Relaxed structures: P42/mnm ZnSb2O6(100) on P42/mnm MgSb2O6(100)

1 cell of ZnSb2O6(100) on 1 of MgSb2O6(100), with [010] along [010]; the film is strained by −0.4% and −0.5% in the plane and +0.6% along its normal. The learned potential PET-MAD placed the film on the substrate, for up to three pairs of terminations. DFT then relaxed up to 6 Å on each side of the interface, with the rest of the substrate held and the rest of the film rigid, and the same atoms of each slab alone.

The strained slab of P42/mnm ZnSb2O6(100) alone (48 O, 16 Sb and 8 Zn atoms), relaxed in r2SCAN+rVV10:
72
Lattice="4.6503 0 0 0 9.2538 0 0 0 32" pbc="T T F"
O 2.938 2.927 6.673
O 2.939 6.331 6.673
O 3.116 0.002 6.857
Zn 2.576 4.629 7.499
Sb 2.372 1.559 7.822
Sb 2.372 7.698 7.822
O 1.267 0.002 8.526
O 1.224 2.984 8.611
O 1.224 6.273 8.611
O 3.684 4.629 9.249
O 3.631 1.577 9.295
O 3.631 7.681 9.295
Sb 4.63 3.083 10.12
Sb 4.63 6.175 10.12
Zn 0.029 0.002 10.175
O 0.946 1.609 11.046
O 0.887 4.629 10.983
O 0.947 7.648 11.046
O 3.217 0.002 11.614
O 3.269 3.034 11.57
O 3.269 6.222 11.57
Sb 2.321 1.556 12.481
Zn 2.322 4.628 12.48
Sb 2.321 7.701 12.481
O 1.432 0.001 13.362
O 1.387 3.037 13.409
O 1.388 6.219 13.41
O 3.712 1.593 13.899
O 3.757 4.628 13.946
O 3.713 7.663 13.898
Zn 4.646 0.001 14.828
Sb 4.646 3.074 14.828
Sb 4.646 6.182 14.828
O 0.886 4.628 15.709
O 0.929 1.592 15.756
O 0.928 7.663 15.758
O 3.254 3.036 16.245
O 3.254 6.221 16.244
O 3.211 0.001 16.294
Sb 2.321 1.556 17.175
Zn 2.322 4.628 17.174
Sb 2.321 7.701 17.175
O 1.432 0.001 18.056
O 1.387 3.037 18.103
O 1.388 6.219 18.104
O 3.712 1.593 18.593
O 3.757 4.628 18.64
O 3.713 7.663 18.592
Zn 4.646 0.001 19.522
Sb 4.646 3.074 19.521
Sb 4.646 6.182 19.521
O 0.941 1.591 20.434
O 0.896 4.629 20.393
O 0.941 7.666 20.434
O 3.217 0.002 21.021
O 3.272 3.026 20.966
O 3.271 6.231 20.965
Zn 2.352 4.629 21.831
Sb 2.304 1.547 21.886
Sb 2.304 7.71 21.885
O 1.311 3.061 22.714
O 1.313 6.195 22.717
O 1.354 0.001 22.757
O 3.553 1.634 23.402
O 3.552 7.622 23.401
O 3.593 4.628 23.486
Sb 0.05 3.066 24.195
Sb 0.048 6.188 24.194
Zn 0.213 0.002 24.491
O 0.78 4.629 25.18
O 0.611 1.691 25.343
O 0.604 7.566 25.344
